Relaxed structures: Si/Si0.25Ge0.625Sn0.125 on Si0.6875Ge0.3125(001)

Each layer is strained to the substrate's lattice, and an alloy is one quasirandom cell.

Bulk Si0.25Ge0.625Sn0.125, strained in its (001) plane (20 Ge, 8 Si and 4 Sn atoms), relaxed in r2SCAN+rVV10:
32
Lattice="7.7782 0 0 0 7.7782 0 0 0 11.7097" pbc="T T T"
Ge 3.79 0.032 0.655
Ge 3.871 3.837 0.742
Ge 0.123 0.107 0.776
Ge 0.012 3.79 0.862
Sn 5.811 0.029 2.222
Ge 5.801 3.847 2.242
Ge 1.974 3.9 2.245
Si 1.986 7.769 2.224
Ge 1.978 1.931 3.645
Si 1.966 5.847 3.623
Ge 5.808 2.019 3.775
Ge 5.82 5.752 3.751
Ge 0.023 1.973 5.097
Ge 0.071 5.815 5.102
Ge 3.869 1.974 5.154
Ge 3.82 5.814 5.156
Ge 0.091 0.024 6.514
Si 3.794 0.035 6.492
Ge 0 3.876 6.59
Si 3.873 3.865 6.572
Si 1.985 0.151 7.934
Ge 1.979 3.754 7.955
Ge 5.781 3.887 8.041
Sn 5.793 7.767 8.04
Sn 2.02 5.86 9.353
Si 1.984 1.94 9.471
Si 5.727 5.737 9.524
Ge 5.812 2.02 9.622
Ge 0.083 1.978 10.96
Si 3.827 1.961 10.953
Ge 3.93 5.795 11.03
Sn 7.712 5.809 11.034

A superlattice of the two layers (33 Ge, 58 Si and 5 Sn atoms), relaxed in r2SCAN:
96
Lattice="7.7782 0 0 0 7.7782 0 0 0 33.7031" pbc="T T T"
Si 0.045 3.901 0.676
Si 3.854 3.912 0.701
Si 0.011 7.758 0.658
Si 3.887 7.751 0.682
Si 5.844 3.9 1.989
Si 1.943 7.762 2.021
Si 5.843 7.762 2.005
Si 1.943 3.901 2.062
Si 5.84 1.945 3.339
Si 1.945 1.934 3.368
Si 1.942 5.84 3.394
Si 5.842 5.828 3.364
Si 3.898 1.941 4.701
Si 7.775 1.942 4.706
Si 3.898 5.834 4.715
Si 7.774 5.834 4.726
Si 3.896 0.002 6.056
Si 7.775 0.003 6.062
Si -0.001 3.884 6.06
Si 3.893 3.885 6.054
Si 1.948 0.002 7.403
Si 5.833 0.002 7.405
Si 1.948 3.887 7.403
Si 5.833 3.887 7.406
Si 5.833 1.942 8.749
Si 5.833 5.837 8.747
Si 1.947 1.945 8.753
Si 1.946 5.834 8.751
Si 3.894 1.944 10.097
Si 7.774 1.943 10.093
Si 3.894 5.837 10.099
Si 7.774 5.837 10.096
Si 3.89 0.004 11.449
Si 7.777 0.004 11.446
Si 3.902 3.888 11.439
Si 7.765 3.888 11.435
Si 1.943 3.886 12.749
Si 1.943 0.006 12.793
Si 5.834 0.007 12.798
Si 5.834 3.888 12.812
Si 1.942 1.972 14.121
Si 1.943 5.81 14.1
Si 5.833 5.846 14.149
Si 5.834 1.939 14.17
Si 0.023 1.96 15.493
Si 3.864 1.96 15.487
Si 0.023 5.826 15.462
Si 3.864 5.825 15.46
Ge 0.125 7.766 16.839
Ge 3.76 7.768 16.833
Ge 3.889 3.908 16.888
Ge 7.774 3.91 16.893
Ge 1.945 3.929 18.338
Sn 5.829 7.751 18.33
Ge 5.829 3.923 18.361
Si 1.946 7.752 18.367
Ge 1.941 1.948 19.741
Ge 5.829 2.024 19.823
Si 1.95 5.842 19.766
Ge 5.824 5.764 19.932
Ge 0.004 1.98 21.215
Ge 3.876 1.981 21.218
Ge 0.076 5.817 21.263
Ge 3.806 5.816 21.297
Si 3.794 0.055 22.602
Ge 0.09 0.038 22.65
Si 3.875 3.852 22.685
Ge 7.774 3.87 22.73
Si 1.992 0.161 24.058
Ge 1.986 3.744 24.081
Ge 5.773 3.882 24.173
Sn 5.784 7.769 24.171
Sn 2.02 5.861 25.478
Si 1.991 1.938 25.603
Si 5.719 5.732 25.658
Ge 5.809 2.019 25.759
Ge 0.089 1.977 27.087
Si 3.825 1.96 27.092
Ge 3.925 5.789 27.173
Sn 7.709 5.802 27.17
Ge 3.796 0.033 28.505
Ge 0.118 0.11 28.616
Ge 3.864 3.826 28.602
Ge 0.026 3.777 28.713
Sn 5.815 0.053 30.081
Ge 5.809 3.816 30.087
Ge 1.975 3.887 30.128
Si 1.983 7.765 30.059
Ge 1.981 1.895 31.519
Si 1.96 5.864 31.473
Ge 5.834 5.739 31.551
Ge 5.812 2.022 31.681
Ge 0.053 5.821 32.938
Ge 0.046 1.948 33.006
Ge 3.85 5.822 32.954
Ge 3.852 1.95 33.061
